Relaxed structures: I-4 Zr3Te(100) on Fd-3m LaNi2(100)

2 cells of Zr3Te(100) on 5 of LaNi2(100), with [010] along [01-3]; the film is strained by +1.8% and +1.2% in the plane and −1.4% along its normal. The learned potential PET-MAD placed the film on the substrate, for up to three pairs of terminations. DFT then relaxed up to 6 Å on each side of the interface, with the rest of the substrate held and the rest of the film rigid, and the same atoms of each slab alone.

The interface (35 La, 70 Ni, 24 Te and 72 Zr atoms), relaxed in r2SCAN+rVV10:
201
Lattice="5.1454 10.2909 0 -10.2909 5.1454 0 0 0 43.2" pbc="T T F"
La -7.72 5.134 7.079
La -2.575 5.134 7.079
La -7.72 10.28 7.079
La -2.575 10.28 7.079
La 2.571 10.28 7.079
Ni 0 1.243 8.167
Ni -5.145 3.894 8.173
Ni 0 3.894 8.173
Ni -5.145 6.389 8.167
Ni 0 6.389 8.167
Ni -5.145 9.039 8.173
Ni 0 9.039 8.173
Ni -5.145 11.534 8.167
Ni 0 11.534 8.167
Ni -5.145 14.184 8.173
La -2.572 2.563 8.941
La -7.718 7.708 8.941
La -2.572 7.708 8.941
La 2.573 7.708 8.941
La -2.572 12.854 8.941
Ni -8.953 5.142 9.832
Ni -6.486 5.142 9.834
Ni -3.808 5.142 9.832
Ni -1.34 5.142 9.834
Ni 1.338 5.142 9.832
Ni -6.485 10.288 9.834
Ni -3.808 10.287 9.832
Ni -1.34 10.288 9.834
Ni 1.338 10.287 9.832
Ni 3.805 10.288 9.834
La -5.143 2.573 10.775
La 0.002 2.573 10.775
La -5.143 7.718 10.775
La 0.002 7.718 10.775
La -5.143 12.864 10.775
Ni -2.572 1.291 11.661
Ni -2.572 3.853 11.659
Ni -7.717 6.437 11.661
Ni -2.572 6.437 11.661
Ni 2.574 6.437 11.661
Ni -7.717 8.998 11.659
Ni -2.572 8.998 11.659
Ni 2.574 8.998 11.659
Ni -2.572 11.582 11.661
Ni -2.572 14.144 11.659
La 0 0 12.562
La -5.145 5.145 12.562
La 0 5.145 12.562
La -5.145 10.291 12.562
La 0 10.291 12.562
Ni -3.859 2.573 13.471
Ni -1.286 2.573 13.471
Ni 1.286 2.573 13.471
Ni -6.432 7.718 13.471
Ni -3.859 7.718 13.471
Ni -1.286 7.718 13.471
Ni 1.286 7.718 13.471
Ni 3.859 7.718 13.471
Ni -3.859 12.864 13.471
Ni -1.286 12.864 13.471
La -7.765 5.242 14.395
La -2.582 5.189 14.412
La -7.678 10.184 14.366
La -2.62 10.239 14.4
La 2.645 10.308 14.422
Ni -0.038 6.375 15.195
Ni -0.019 8.992 15.158
Ni 0.04 11.595 15.182
Ni -0.042 1.238 15.338
Ni -0.005 3.707 15.257
Ni -5.076 3.946 15.262
Ni -5.127 6.5 15.285
Ni -5.112 8.957 15.3
Ni -5.152 11.608 15.265
Ni -5.134 14.062 15.347
La 2.326 7.62 16.147
La -2.31 13.02 16.178
La -2.805 2.58 16.34
La -7.653 7.676 16.407
La -2.446 7.691 16.527
Ni -1.196 10.252 16.84
Ni -1.23 4.966 16.877
Ni 1.26 5.01 16.889
Ni -6.4 10.288 17.002
Ni -3.865 10.327 16.963
Ni 1.188 10.339 16.954
Ni -6.339 5.263 17.074
Ni -3.941 5.341 17.139
Ni -9.069 5.02 17.166
Ni 3.832 10.083 17.161
La -0.286 2.04 18.347
Ni -2.194 11.72 18.323
Ni 2.172 8.665 18.389
La -5.065 12.526 18.368
Ni -7.455 3.847 18.785
Ni -7.744 6.385 18.802
Ni 2.709 6.371 18.831
Ni -2.503 4.601 18.87
Ni -7.956 9.206 18.872
Ni -2.568 9.427 18.863
La -5.287 8.46 18.971
La -0.014 6.091 19.119
Ni -2.808 6.997 19.098
Ni 2.283 10.986 19.067
La -4.668 3.077 19.249
Zr -0.103 9.892 19.17
Zr -9.028 4.819 20.419
Zr 3.152 9.055 20.528
Zr -2.28 11.844 20.671
Te -1.485 3.613 20.989
Te -6.473 6.13 20.998
Zr -8.751 8.163 21.02
Zr -3.6 5.729 21.106
Zr 2.806 5.947 21.355
Zr -2.318 8.582 21.36
Te 0.565 8.082 21.678
Te -4.644 10.51 21.657
Zr -0.872 0.956 22.199
Zr 0.343 10.979 22.3
Zr -6.082 3.578 22.366
Zr -4.815 13.364 22.594
Zr -0.346 5.578 22.85
Zr -5.502 8.091 22.916
Zr -8.277 6.126 23.411
Zr -3.161 3.623 23.452
Te -2.931 6.776 23.694
Zr 2.631 8.383 23.724
Te -8.128 9.274 23.653
Zr -2.564 10.927 23.749
Zr -0.584 8.361 24.476
Zr -5.783 10.855 24.517
Te 2.519 11.248 24.514
Te -2.641 13.808 24.611
Zr -0.252 2.996 24.828
Zr -5.379 5.567 24.832
Zr -0.128 12.345 25.285
Zr -5.306 14.965 25.333
Zr 1.166 6.121 25.745
Zr -3.98 8.694 25.745
Zr -1.945 5.294 25.997
Zr -7.09 7.867 25.997
Te 3.582 7.564 26.561
Te -1.564 10.136 26.561
Zr 1.35 9.547 26.667
Zr -3.795 12.12 26.667
Zr -2.315 2.21 27.155
Zr -7.46 4.783 27.155
Te 0.609 1.632 27.261
Te -4.536 4.204 27.261
Zr -0.89 7.414 27.835
Zr -6.036 9.987 27.835
Zr 0.294 4.418 28.083
Zr -4.852 6.991 28.083
Zr -0.309 12.008 28.497
Zr -5.455 14.58 28.497
Zr 1.968 7.455 29.013
Zr -3.177 10.028 29.013
Zr -2.541 4.54 29.34
Zr -7.687 7.112 29.34
Te 2.178 10.541 29.272
Te -2.968 13.113 29.272
Zr -0.636 1.892 30.089
Zr -5.782 4.465 30.089
Te -2.65 7.402 30.147
Te -7.795 9.974 30.147
Zr -0.255 9.414 30.412
Zr -5.4 11.987 30.412
Zr -0.164 5.963 30.926
Zr -5.31 8.536 30.926
Zr -3.988 2.277 31.3
Zr -9.133 4.85 31.3
Zr 3.198 9.137 31.565
Zr -1.947 11.71 31.565
Te -1.571 3.725 32.104
Te -6.717 6.298 32.104
Zr 1.346 3.123 32.331
Zr -3.799 5.695 32.331
Zr 2.877 5.99 32.828
Zr -2.268 8.563 32.828
Te 0.652 8.031 32.855
Te -4.493 10.603 32.855
Zr -1.004 1.014 33.422
Zr -6.15 3.587 33.422
Zr 0.368 10.856 33.597
Zr -4.778 13.429 33.597
Zr -0.2 5.479 34.062
Zr -5.345 8.051 34.062
Zr -3.102 3.506 34.554
Zr -8.247 6.079 34.554
Zr 2.713 8.442 34.8
Zr -2.433 11.014 34.8
Te -2.831 6.556 35.104
Te -7.977 9.129 35.104
Zr -0.624 8.647 35.455
Zr -5.77 11.219 35.455
Zr -0.247 2.59 35.797
Zr -5.393 5.163 35.797
Te 2.373 11.184 35.978
Te -2.773 13.757 35.978
Zr 4.964 9.996 36.199
Zr -0.181 12.569 36.199

The strained slab of I-4 Zr3Te(100) alone (24 Te and 72 Zr atoms), relaxed in r2SCAN+rVV10:
96
Lattice="5.1454 10.2909 0 -10.2909 5.1454 0 0 0 28.8" pbc="T T F"
Zr -3.861 2.292 6.57
Zr -9.013 4.87 6.568
Te -1.501 3.929 6.701
Te -6.647 6.498 6.703
Zr 2.964 9.348 6.837
Zr -2.174 11.913 6.835
Zr 1.263 3.108 7.215
Zr -3.884 5.679 7.216
Te 0.471 7.966 7.536
Te -4.674 10.541 7.538
Zr 2.768 6.1 7.845
Zr -2.378 8.674 7.843
Zr -0.89 1.173 8.233
Zr -6.035 3.739 8.232
Zr 0.428 10.84 8.605
Zr -4.719 13.416 8.603
Zr -0.295 5.486 8.911
Zr -5.441 8.059 8.91
Zr -3.074 3.562 9.376
Zr -8.22 6.134 9.376
Te -2.947 6.617 9.741
Te -8.093 9.189 9.741
Zr 2.557 8.401 9.759
Zr -2.588 10.974 9.76
Zr -0.638 8.284 10.527
Zr -5.783 10.858 10.526
Te 2.596 11.249 10.621
Te -2.55 13.822 10.62
Zr -0.221 2.965 10.879
Zr -5.366 5.538 10.878
Zr -0.083 12.327 11.384
Zr -5.229 14.899 11.383
Zr 1.182 6.098 11.787
Zr -3.963 8.671 11.787
Zr -1.928 5.272 12.04
Zr -7.074 7.844 12.04
Te 3.598 7.541 12.604
Te -1.547 10.114 12.604
Zr 1.367 9.525 12.71
Zr -3.778 12.097 12.71
Zr -2.298 2.188 13.198
Zr -7.444 4.761 13.198
Te 0.626 1.609 13.304
Te -4.519 4.182 13.304
Zr -0.873 7.392 13.878
Zr -6.019 9.964 13.878
Zr 0.31 4.396 14.126
Zr -4.835 6.968 14.126
Zr -0.293 11.985 14.54
Zr -5.438 14.558 14.54
Zr 1.985 7.432 15.056
Zr -3.161 10.005 15.056
Te 2.195 10.518 15.315
Te -2.951 13.091 15.315
Zr -2.524 4.517 15.382
Zr -7.67 7.09 15.382
Zr -0.619 1.869 16.132
Zr -5.765 4.442 16.132
Te -2.633 7.379 16.19
Te -7.779 9.952 16.19
Zr -0.238 9.392 16.454
Zr -5.383 11.964 16.454
Zr -0.147 5.94 16.969
Zr -5.293 8.513 16.969
Zr -3.971 2.254 17.343
Zr -9.117 4.827 17.343
Zr 3.215 9.114 17.608
Zr -1.931 11.687 17.608
Te -1.554 3.702 18.146
Te -6.7 6.275 18.146
Zr 1.363 3.1 18.374
Zr -3.783 5.673 18.374
Zr 2.894 5.967 18.871
Te 0.669 8.008 18.898
Zr -2.252 8.54 18.871
Te -4.476 10.581 18.898
Zr -0.987 0.991 19.465
Zr -6.133 3.564 19.465
Zr 0.384 10.833 19.64
Zr -4.761 13.406 19.64
Zr -0.183 5.456 20.104
Zr -5.329 8.029 20.104
Zr -3.085 3.483 20.597
Zr -8.23 6.056 20.597
Zr 2.729 8.419 20.843
Zr -2.416 10.992 20.843
Te -2.815 6.533 21.147
Te -7.96 9.106 21.147
Zr -0.608 8.624 21.498
Zr -5.753 11.197 21.498
Zr -0.23 2.567 21.84
Zr -5.376 5.14 21.84
Te 2.389 11.162 22.021
Te -2.756 13.734 22.021
Zr 4.981 9.974 22.242
Zr -0.164 12.546 22.242

The interface (35 La, 70 Ni, 24 Te and 72 Zr atoms), relaxed in r2SCAN+rVV10:
201
Lattice="5.1454 10.2909 0 -10.2909 5.1454 0 0 0 43.2" pbc="T T F"
La -7.72 5.134 7.346
La -2.575 5.134 7.346
La -7.72 10.28 7.346
La -2.575 10.28 7.346
La 2.571 10.28 7.346
Ni 0 1.243 8.435
Ni -5.145 3.894 8.441
Ni 0 3.894 8.441
Ni -5.145 6.389 8.435
Ni 0 6.389 8.435
Ni -5.145 9.039 8.441
Ni 0 9.039 8.441
Ni -5.145 11.534 8.435
Ni 0 11.534 8.435
Ni -5.145 14.184 8.441
La -2.572 2.563 9.208
La -7.718 7.708 9.208
La -2.572 7.708 9.208
La 2.573 7.708 9.208
La -2.572 12.854 9.208
Ni -8.953 5.142 10.099
Ni -6.486 5.142 10.101
Ni -3.808 5.142 10.099
Ni -1.34 5.142 10.101
Ni 1.338 5.142 10.099
Ni -6.485 10.288 10.101
Ni -3.808 10.287 10.099
Ni -1.34 10.288 10.101
Ni 1.338 10.287 10.099
Ni 3.805 10.288 10.101
La -5.143 2.573 11.042
La 0.002 2.573 11.042
La -5.143 7.718 11.042
La 0.002 7.718 11.042
La -5.143 12.864 11.042
Ni -2.572 1.291 11.928
Ni -2.572 3.853 11.927
Ni -7.717 6.437 11.928
Ni -2.572 6.437 11.928
Ni 2.574 6.437 11.928
Ni -7.717 8.998 11.927
Ni -2.572 8.998 11.927
Ni 2.574 8.998 11.927
Ni -2.572 11.582 11.928
Ni -2.572 14.144 11.927
La 0 0 12.83
La -5.145 5.145 12.83
La 0 5.145 12.83
La -5.145 10.291 12.83
La 0 10.291 12.83
Ni -3.859 2.573 13.739
Ni -1.286 2.573 13.739
Ni 1.286 2.573 13.739
Ni -6.432 7.718 13.739
Ni -3.859 7.718 13.739
Ni -1.286 7.718 13.739
Ni 1.286 7.718 13.739
Ni 3.859 7.718 13.739
Ni -3.859 12.864 13.739
Ni -1.286 12.864 13.739
La -2.55 5.245 14.622
La -7.697 5.13 14.651
La 2.546 5.259 14.662
La -2.583 10.213 14.661
La 2.556 10.201 14.703
Ni -5.105 3.877 15.416
Ni -0.041 11.52 15.433
Ni -0.003 1.281 15.545
Ni 0.023 6.415 15.544
Ni -5.144 6.494 15.526
Ni -0.013 8.951 15.507
Ni -5.179 14.15 15.538
Ni 0.02 3.886 15.599
Ni -5.203 9.028 15.574
Ni -5.197 11.532 15.56
La -2.347 2.668 16.448
La -7.846 7.883 16.474
La -2.898 12.731 16.499
La -2.752 7.744 16.627
La 2.946 7.604 16.779
Ni -8.943 5.133 17.188
Ni -6.295 5.138 17.171
Ni -3.812 5.151 17.243
Ni 1.166 10.258 17.266
Ni 3.801 10.287 17.347
Ni -1.335 10.21 17.361
Ni -1.203 5.089 17.467
Ni -4.021 10.438 17.528
Ni 1.246 5.051 17.597
Ni -6.464 10.493 17.706
La -0.101 12.763 17.819
La 0.07 7.622 18.051
La -5.353 8.193 18.485
Ni -7.518 6.434 18.677
La 0.052 2.029 18.819
Ni 2.357 11.565 18.918
La -4.892 13.725 19.032
Ni -2.476 3.849 19.145
Ni -7.394 4.013 19.09
Ni -2.68 6.308 19.138
Ni 2.215 9.103 19.101
Ni -2.524 11.594 19.15
Ni -2.704 9.198 19.257
Zr -4.897 5.029 19.543
Ni 2.353 6.388 19.614
Ni -7.86 9.104 19.554
Zr -0.277 10.273 19.972
Zr -0.034 5.145 20.075
Zr -4.477 10.668 20.616
Te -4.171 2.505 20.826
Te -1.547 7.693 20.836
Zr -7.161 5.899 21.029
Zr 2.903 10.373 21.088
Zr -1.908 12.766 21.378
Zr -4.371 7.442 21.506
Te 1.245 2.852 21.654
Zr 1.114 8.044 21.715
Te -6.18 12.91 21.697
Zr -1.638 3.101 21.896
Zr -7.357 10.239 22.141
Zr -9.859 5.226 22.367
Zr -2.076 9.865 22.774
Zr -4.672 4.709 22.866
Zr -1.618 5.886 23.056
Zr 0.821 11.059 23.13
Te -4.877 9.517 23.521
Te -7.422 4.338 23.635
Zr -6.837 7.323 23.768
Zr -4.198 12.398 23.751
Te -1.524 1.328 24.23
Te 1.102 6.479 24.231
Zr 3.062 8.726 24.191
Zr 0.454 3.571 24.306
Zr -3.729 6.938 24.864
Zr -1.197 12.059 24.887
Zr -2.902 3.801 25.133
Zr -0.353 8.898 25.149
Zr -9.556 5.083 25.54
Zr -6.984 10.229 25.54
Zr -6.074 5.221 26.056
Zr -3.501 10.366 26.056
Te -8.093 7.563 26.315
Te -5.521 12.708 26.315
Zr -0.718 5.594 26.382
Zr 1.855 10.739 26.382
Zr -0.653 2.332 27.132
Zr 1.92 7.478 27.132
Te -4.92 2.803 27.19
Te -2.348 7.948 27.19
Zr -5.471 8.121 27.454
Zr -2.899 13.267 27.454
Zr -3.473 5.306 27.969
Zr -0.9 10.451 27.969
Zr 1.8 4.635 28.39
Zr 4.373 9.78 28.39
Zr -8.079 5.839 28.643
Zr -5.506 10.985 28.643
Te -0.998 4.339 29.207
Te 1.574 9.485 29.207
Zr -2.976 2.119 29.312
Zr -0.404 7.265 29.312
Zr -5.933 3.594 29.8
Zr -3.36 8.74 29.8
Te -5.352 6.522 29.907
Te -2.779 11.668 29.907
Zr 0.096 1.757 30.481
Zr 2.669 6.903 30.481
Zr -6.772 8.941 30.729
Zr -4.199 14.087 30.729
Zr -3.082 5.095 31.094
Zr -0.509 10.241 31.094
Zr 0.339 5.213 31.639
Zr 2.912 10.359 31.639
Te -4.187 2.432 31.88
Te -1.614 7.577 31.88
Zr -7.183 5.642 31.974
Zr -4.61 10.788 31.974
Zr -4.464 7.556 32.737
Zr -1.892 12.702 32.737
Te -8.824 7.976 32.793
Te -6.251 13.122 32.793
Zr -1.608 2.958 33.15
Zr 0.965 8.103 33.15
Zr -9.998 5.333 33.628
Zr -7.425 10.478 33.628
Zr -4.593 4.605 33.927
Zr -2.02 9.751 33.927
Zr -1.533 5.962 34.259
Zr 1.039 11.108 34.259
Zr -6.731 7.374 34.666
Zr -4.159 12.52 34.666
Te -7.466 4.535 34.925
Te -4.894 9.681 34.925
Zr 0.419 3.645 35.316
Zr 2.992 8.791 35.316
Zr -3.677 7.1 35.71
Zr -1.104 12.246 35.71
Te -1.341 1.288 35.833
Te 1.231 6.434 35.833
Zr -2.84 3.771 35.957
Zr -0.267 8.917 35.957

The strained slab of I-4 Zr3Te(100) alone (24 Te and 72 Zr atoms), relaxed in r2SCAN+rVV10:
96
Lattice="5.1454 10.2909 0 -10.2909 5.1454 0 0 0 28.8" pbc="T T F"
Zr -3.108 5.119 6.62
Zr -0.537 10.265 6.619
Te -4.338 2.492 6.803
Te -1.761 7.635 6.802
Zr 0.016 5.133 7.136
Zr 2.586 10.281 7.133
Zr -6.826 5.611 7.289
Zr -4.26 10.76 7.29
Te -8.948 7.721 7.676
Te -6.38 12.87 7.677
Zr -4.53 7.39 7.958
Zr -1.959 12.536 7.959
Zr -1.742 2.934 8.18
Zr 0.829 8.084 8.184
Zr -10.041 5.071 8.611
Zr -7.468 10.216 8.611
Zr -4.697 4.546 9.201
Zr -2.124 9.693 9.199
Zr -1.739 5.946 9.36
Zr 0.832 11.091 9.36
Te -7.527 4.317 9.918
Te -4.954 9.462 9.918
Zr -6.935 7.213 9.96
Zr -4.363 12.359 9.96
Zr 0.444 3.548 10.4
Zr 3.016 8.694 10.403
Te -1.533 1.311 10.582
Te 1.04 6.456 10.583
Zr -3.826 6.9 11.207
Zr -1.254 12.046 11.207
Zr -2.945 3.738 11.462
Zr -0.373 8.883 11.462
Zr -9.615 5.072 11.827
Zr -7.042 10.218 11.827
Zr -6.133 5.209 12.342
Zr -3.56 10.355 12.342
Te -8.152 7.552 12.602
Te -5.579 12.697 12.602
Zr -0.776 5.582 12.669
Zr 1.797 10.728 12.669
Zr -0.711 2.321 13.418
Zr 1.861 7.466 13.418
Te -4.979 2.792 13.477
Te -2.406 7.937 13.477
Zr -5.53 8.11 13.741
Zr -2.957 13.256 13.741
Zr -3.531 5.295 14.255
Zr -0.959 10.44 14.255
Zr 1.742 4.623 14.677
Zr 4.314 9.769 14.677
Zr -8.138 5.828 14.929
Zr -5.565 10.974 14.929
Te -1.057 4.328 15.494
Te 1.516 9.473 15.494
Zr -3.035 2.108 15.599
Zr -0.462 7.253 15.599
Zr -5.991 3.583 16.087
Zr -3.418 8.729 16.087
Te -5.41 6.511 16.193
Te -2.838 11.656 16.193
Zr 0.038 1.746 16.767
Zr 2.61 6.891 16.767
Zr -6.83 8.93 17.015
Zr -4.257 14.075 17.015
Zr -3.141 5.084 17.381
Zr -0.568 10.23 17.381
Zr 0.281 5.202 17.925
Zr 2.854 10.347 17.925
Te -4.245 2.421 18.166
Te -1.673 7.566 18.166
Zr -7.241 5.631 18.261
Zr -4.668 10.777 18.261
Zr -4.523 7.545 19.023
Zr -1.95 12.691 19.023
Te 1.409 2.82 19.079
Te 3.982 7.965 19.079
Zr -1.666 2.946 19.437
Zr 0.907 8.092 19.437
Zr -10.056 5.322 19.914
Zr -7.483 10.467 19.914
Zr -4.651 4.594 20.214
Zr -2.078 9.739 20.214
Zr -1.592 5.951 20.546
Zr 0.981 11.097 20.546
Zr -6.79 7.363 20.952
Zr -4.217 12.508 20.952
Te -7.525 4.524 21.212
Te -4.952 9.67 21.212
Zr 0.361 3.634 21.603
Zr 2.934 8.779 21.603
Zr -3.735 7.089 21.996
Zr -1.163 12.235 21.996
Te -1.4 1.277 22.12
Te 1.173 6.422 22.12
Zr -2.898 3.76 22.243
Zr -0.325 8.905 22.243

The interface (35 La, 70 Ni, 24 Te and 72 Zr atoms), relaxed in r2SCAN+rVV10:
201
Lattice="5.1454 10.2909 0 -10.2909 5.1454 0 0 0 43.2" pbc="T T F"
La -2.591 2.595 6.814
La -7.737 7.74 6.814
La -2.591 7.74 6.814
La 2.554 7.74 6.814
La -2.591 12.886 6.814
Ni -7.758 5.153 7.285
Ni -2.612 5.153 7.285
Ni 2.533 5.153 7.285
Ni -2.612 10.299 7.285
Ni 2.533 10.299 7.285
La -0.001 0.013 9.118
La -5.147 5.158 9.118
La -0.001 5.158 9.118
La -5.147 10.303 9.118
La -0.001 10.303 9.118
Ni -2.571 1.357 9.201
Ni -2.569 3.792 9.203
Ni -7.716 6.503 9.201
Ni -2.571 6.503 9.201
Ni 2.575 6.503 9.201
Ni -7.714 8.937 9.203
Ni -2.569 8.937 9.203
Ni 2.577 8.937 9.203
Ni -2.571 11.648 9.201
Ni -2.569 14.083 9.203
Ni -3.941 2.573 10.788
Ni -1.202 2.573 10.787
Ni 1.204 2.573 10.788
Ni -6.347 7.718 10.787
Ni -3.941 7.719 10.788
Ni -1.202 7.718 10.787
Ni 1.204 7.719 10.788
Ni -6.347 12.864 10.787
Ni -3.941 12.864 10.788
Ni -1.202 12.864 10.787
La -7.722 5.143 11.572
La -2.576 5.143 11.572
La 2.569 5.143 11.572
La -2.576 10.289 11.572
La 2.569 10.289 11.572
Ni -0.001 1.255 12.503
Ni -5.146 3.892 12.506
Ni 0 3.892 12.506
Ni -5.147 6.4 12.503
Ni -0.001 6.4 12.503
Ni -5.146 9.038 12.506
Ni 0 9.038 12.506
Ni -5.147 11.546 12.503
Ni -0.001 11.546 12.503
Ni -5.146 14.183 12.506
La -2.573 2.573 13.397
La -7.718 7.718 13.397
La -2.573 7.718 13.397
La 2.573 7.718 13.397
La -2.573 12.864 13.397
Ni -8.999 5.135 14.316
Ni 1.264 5.143 14.349
Ni -3.922 5.163 14.35
Ni -6.442 10.267 14.26
Ni -3.861 10.321 14.264
Ni -1.255 10.281 14.293
Ni 1.273 10.272 14.324
Ni 3.906 10.283 14.274
Ni -6.412 5.185 14.352
Ni -1.324 5.152 14.357
La -5.139 2.588 15.192
La 0.029 2.725 15.215
La 0.025 7.542 15.285
La -5.266 7.927 15.294
La -5.149 12.635 15.302
Ni -2.653 9.084 15.946
Ni 2.701 6.285 16.046
Ni 2.647 9.013 15.997
Ni 2.614 11.483 16.02
Ni -2.526 11.662 16.03
Ni -2.651 3.845 16.135
Ni -7.657 3.925 16.135
Ni -2.727 6.437 16.101
Ni -7.747 9.023 16.118
Ni -7.707 6.421 16.154
La -10.204 5.152 16.957
La -0.255 10.207 17.074
La -5.241 5.028 17.306
La -0.7 5.157 17.54
Ni 1.545 7.589 17.586
Ni -4.138 7.861 17.598
Ni -3.894 2.317 17.678
Ni -1.282 2.381 17.798
Ni 1.232 2.6 17.829
Ni -1.729 8.067 17.869
Ni -6.349 12.73 17.852
Ni -3.694 13.086 17.945
La -4.052 10.55 18.031
Ni -1.302 12.838 17.993
Ni -6.532 7.692 18.072
La 2.363 4.956 18.746
La 2.537 9.93 18.807
Ni 0.052 7.386 19.237
La -7.982 5.546 19.429
La -3.216 6.748 19.604
Ni 0.079 11.614 19.666
Ni -4.975 14.089 19.689
La -2.794 3.121 19.899
Ni -0.017 2.918 19.967
Ni -5.624 5.938 20.13
Zr -0.992 9.38 20.388
Zr -6.038 12.026 20.457
Zr -5.828 8.683 20.793
Zr -5.788 3.273 21.138
Te 1.609 8.028 21.223
Te -3.52 10.636 21.224
Zr -0.528 0.672 21.275
Zr -0.712 6.076 21.303
Te -8.431 7.712 21.869
Zr 1.327 10.907 22.047
Zr -3.755 13.495 22.044
Te -3.258 5.067 22.31
Zr 2.234 5.472 22.427
Zr -2.892 8.134 22.587
Zr -5.976 6.181 22.788
Zr -0.736 3.429 22.865
Zr 3.793 8.501 23.321
Zr -1.388 11.132 23.334
Zr -0.067 8.18 23.606
Zr -5.255 10.632 23.552
Te -1.747 1.001 24.099
Te -6.859 3.668 24.061
Zr -9.095 5.667 24.082
Zr -3.964 2.987 24.173
Te 0.473 5.383 24.746
Zr -7.623 8.509 24.669
Zr -2.396 5.973 24.855
Te -4.678 7.927 24.851
Zr 0.87 10.22 25.388
Zr -4.252 12.802 25.374
Zr 2.908 6.782 25.629
Zr -2.256 9.399 25.657
Zr -0.961 3.143 26.036
Zr -6.106 5.715 26.036
Zr 4.322 9.951 26.552
Zr -0.824 12.524 26.552
Te -3.627 4.252 26.811
Te -8.772 6.825 26.811
Zr -0.451 7.168 26.878
Zr -5.596 9.74 26.878
Zr 1.434 4.53 27.628
Zr -3.712 7.103 27.628
Te 1.904 8.798 27.686
Te -3.241 11.37 27.686
Zr -3.068 1.631 27.951
Zr -8.214 4.203 27.951
Zr -0.738 9.923 28.465
Zr -5.884 12.496 28.465
Zr -1.409 4.65 28.886
Zr -6.555 7.223 28.886
Zr -0.205 1.666 29.139
Zr -5.35 4.238 29.139
Te -1.705 7.448 29.703
Te -6.85 10.021 29.703
Zr 1.221 6.854 29.808
Zr -3.925 9.426 29.808
Zr 2.696 9.81 30.297
Zr -2.45 12.383 30.297
Te 0.478 11.802 30.403
Te -4.667 14.375 30.403
Zr 0.858 3.781 30.977
Zr -4.287 6.354 30.977
Zr -2.248 2.931 31.225
Zr -7.394 5.503 31.225
Zr -0.949 9.532 31.59
Zr -6.094 12.105 31.59
Zr -0.831 6.111 32.135
Zr -5.976 8.683 32.135
Te 1.533 8.065 32.376
Te -3.612 10.637 32.376
Zr -0.402 0.769 32.47
Zr -5.547 3.342 32.47
Zr 1.512 10.914 33.233
Zr -3.633 13.487 33.233
Te -3.213 4.983 33.289
Te -8.359 7.555 33.289
Zr 2.059 5.485 33.646
Zr -3.087 8.058 33.646
Zr -0.711 3.584 34.124
Zr -5.857 6.157 34.124
Zr 3.706 8.47 34.423
Zr -1.439 11.043 34.423
Zr -0.082 7.983 34.755
Zr -5.227 10.556 34.755
Zr -3.816 2.89 35.162
Zr -8.961 5.463 35.162
Te -1.509 1.053 35.421
Te -6.654 3.625 35.421
Zr -2.399 6.031 35.812
Zr -7.544 8.604 35.812
Zr 1.056 10.127 36.206
Zr -4.089 12.7 36.206
Te 0.39 5.219 36.329
Te -4.756 7.791 36.329
Zr 2.872 6.717 36.453
Zr -2.273 9.29 36.453
